Relaxed surfaces of NbSe2 (R3m)

Miller indices refer to the conventional cell with roughly a = 3.5 Å, c = 18.9 Å. A slab's termination, or an adsorbate's site, needn't be the most stable one. Unless it was free, the lattice is the bulk crystal's, which may come from another functional.

A (0001) slab (1 Nb and 2 Se atoms, net moment 0.4 μB), relaxed in RPBE:
3
Lattice="3.473 0 0 -1.7365 3.0077 0 0 0 18.1378" pbc="T T F"
Se 0 0 7.376
Nb 0 2.005 9.068
Se 0 0 10.76

A (0001) slab with H added as an adsorbate (1 H, 3 Nb and 6 Se atoms), relaxed in RPBE with the first 6 atoms held:
10
Lattice="0 6.0154 0 -5.2095 3.0077 0 0 0 18.1378" pbc="T T F"
Se 0 0 6.126
Se -1.737 3.008 6.126
Se -3.473 6.015 6.126
Nb -3.473 2.005 7.818
Nb 0 2.005 7.818
Nb -1.737 5.013 7.818
Se -1.738 2.965 9.515
Se -3.51 6.036 9.515
Se -5.081 3.082 9.601
H -1.324 5.251 9.681

A (0001) slab with H added as an adsorbate (1 H, 3 Nb and 6 Se atoms), relaxed in RPBE with the first 6 atoms held:
10
Lattice="0 6.0154 0 -5.2095 3.0077 0 0 0 18.1378" pbc="T T F"
Se 0 0 6.126
Se -1.737 3.008 6.126
Se -3.473 6.015 6.126
Nb -3.473 2.005 7.818
Nb 0 2.005 7.818
Nb -1.737 5.013 7.818
Se -1.734 2.93 9.549
Se -5.141 3.044 9.549
Se -3.508 6.035 9.512
H -1.444 4.844 9.656

A (0001) slab with H added as an adsorbate (1 H, 3 Nb and 6 Se atoms), relaxed in RPBE with the first 6 atoms held:
10
Lattice="0 6.0154 0 -5.2095 3.0077 0 0 0 18.1378" pbc="T T F"
Se 0 0 6.126
Se -1.737 3.008 6.126
Se -3.473 6.015 6.126
Nb -3.473 2.005 7.818
Nb 0 2.005 7.818
Nb -1.737 5.013 7.818
Se 0 0 9.453
Se -1.737 3.008 9.512
Se -3.473 6.015 9.512
H 0 0 10.942

A (0001) slab with H added as an adsorbate (1 H, 3 Nb and 6 Se atoms), relaxed in RPBE with the first 6 atoms held:
10
Lattice="0 6.0154 0 -5.2095 3.0077 0 0 0 18.1378" pbc="T T F"
Se 0 0 6.126
Se -1.737 3.008 6.126
Se -3.473 6.015 6.126
Nb -3.473 2.005 7.818
Nb 0 2.005 7.818
Nb -1.737 5.013 7.818
H -1.737 1.003 7.847
Se -5.183 2.993 9.532
Se -1.737 3.038 9.532
Se -3.499 6 9.532

A (0001) slab with OH added as an adsorbate (1 H, 3 Nb, 1 O and 6 Se atoms), relaxed in RPBE with the first 6 atoms held:
11
Lattice="0 6.0154 0 -5.2095 3.0077 0 0 0 18.1378" pbc="T T F"
Se 0 0 6.126
Se -1.737 3.008 6.126
Se -3.473 6.015 6.126
Nb -3.473 2.005 7.818
Nb 0 2.005 7.818
Nb -1.737 5.013 7.818
Se -0.007 6.018 9.409
Se -1.738 3.007 9.515
Se -3.474 6.015 9.516
O -0.081 5.991 11.274
H -4.741 3.746 11.546

A (0001) slab with OH added as an adsorbate (1 H, 3 Nb, 1 O and 6 Se atoms), relaxed in RPBE with the first 6 atoms held:
11
Lattice="0 6.0154 0 -5.2095 3.0077 0 0 0 18.1378" pbc="T T F"
Se 0 0 6.126
Se -1.737 3.008 6.126
Se -3.473 6.015 6.126
Nb -3.473 2.005 7.818
Nb 0 2.005 7.818
Nb -1.737 5.013 7.818
O -1.736 1.003 8.15
H -1.736 7.017 9.147
Se -5.005 2.89 9.631
Se -1.736 3.244 9.631
Se -3.677 5.898 9.631

A (0001) slab (2 Nb and 4 Se atoms, net moment 1.8 μB), relaxed in r2SCAN with the first 2 atoms held:
6
Lattice="3.473 0 0 -1.7365 3.0077 0 0 0 24.5721" pbc="T T F"
Se 0 0 10.722
Se 0 2.005 13.85
Se 0 0 7.378
Nb 0 2.005 9.051
Nb 1.737 1.003 15.518
Se 0 2.005 17.194

A (0001) slab (2 Nb and 4 Se atoms, net moment 1.9 μB), relaxed in r2SCAN with the first 3 atoms held:
6
Lattice="3.473 0 0 -1.7365 3.0077 0 0 0 24.5721" pbc="T T F"
Se 0 0 6.128
Nb 0 2.005 7.801
Se 0 0 9.472
Se 0 2.005 12.836
Nb 1.737 1.003 14.504
Se 0 2.005 16.179

A (0001) slab with H added as an adsorbate (1 H, 6 Nb and 12 Se atoms, net moment 4.3 μB), relaxed in r2SCAN with the first 9 atoms held:
19
Lattice="0 6.0154 0 -5.2095 3.0077 0 0 0 24.5721" pbc="T T F"
Se -3.473 2.005 6.128
Se 0 2.005 6.128
Se -1.737 5.013 6.128
Nb -1.737 1.003 7.804
Nb -3.473 4.01 7.804
Nb 0 4.01 7.804
Se -3.473 2.005 9.472
Se 0 2.005 9.472
Se -1.737 5.013 9.472
Se -1.737 3.008 12.731
Se -3.473 6.015 12.731
Se 0 0 12.876
Nb -3.386 1.955 14.418
Nb 0 2.105 14.418
Nb -1.823 4.963 14.418
Se 0 0 15.952
Se -1.737 3.008 16.125
Se -3.473 6.015 16.125
H 0 0 17.427

A (0001) slab with H added as an adsorbate (1 H, 6 Nb and 12 Se atoms, net moment 4.2 μB), relaxed in r2SCAN with the first 9 atoms held:
19
Lattice="0 6.0154 0 -5.2095 3.0077 0 0 0 24.5721" pbc="T T F"
Se -3.473 2.005 6.128
Se 0 2.005 6.128
Se -1.737 5.013 6.128
Nb -1.737 1.003 7.804
Nb -3.473 4.01 7.804
Nb 0 4.01 7.804
Se -3.473 2.005 9.472
Se 0 2.005 9.472
Se -1.737 5.013 9.472
Se -1.752 2.982 12.779
Se -3.504 5.998 12.798
Se -0.03 6.015 12.779
Nb -1.758 4.98 14.431
Nb -3.512 8.018 14.431
Nb -0.021 1.993 14.457
Se -1.794 3.009 16.117
Se -0.028 5.965 16.117
Se -3.365 6.078 16.2
H -4.786 5.258 16.312

A (0001) slab with H added as an adsorbate (1 H, 6 Nb and 12 Se atoms, net moment 4.2 μB), relaxed in r2SCAN with the first 9 atoms held:
19
Lattice="0 6.0154 0 -5.2095 3.0077 0 0 0 24.5721" pbc="T T F"
Se 0 0 6.128
Se -1.737 3.008 6.128
Se -3.473 6.015 6.128
Nb -3.473 2.005 7.801
Nb 0 2.005 7.801
Nb -1.737 5.013 7.801
Se 0 0 9.472
Se -1.737 3.008 9.472
Se -3.473 6.015 9.472
Se -3.424 1.977 12.83
Se 0 2.062 12.83
Se -1.786 4.984 12.83
H 0 0 14.515
Nb -1.686 0.974 14.511
Nb -3.523 3.981 14.511
Nb 0 4.068 14.511
Se -3.424 1.977 16.199
Se 0 2.062 16.199
Se -1.786 4.984 16.199

A (0001) slab with S added as an adsorbate (6 Nb, 1 S and 12 Se atoms, net moment 5.4 μB), relaxed in r2SCAN with the first 9 atoms held:
19
Lattice="0 6.0154 0 -5.2095 3.0077 0 0 0 24.5721" pbc="T T F"
Se 0 0 6.128
Se -1.737 3.008 6.128
Se -3.473 6.015 6.128
Nb -3.473 2.005 7.801
Nb 0 2.005 7.801
Nb -1.737 5.013 7.801
Se 0 0 9.472
Se -1.737 3.008 9.472
Se -3.473 6.015 9.472
Se -3.451 2.017 12.766
Se -5.188 5.025 12.766
Se -1.715 5.025 12.921
Nb -1.714 1.108 14.466
Nb -3.533 3.976 14.467
Nb -5.107 6.985 14.466
Se -1.715 5.026 16.038
Se -3.451 2.018 16.174
Se -5.188 5.026 16.174
S -1.711 5.028 18.124
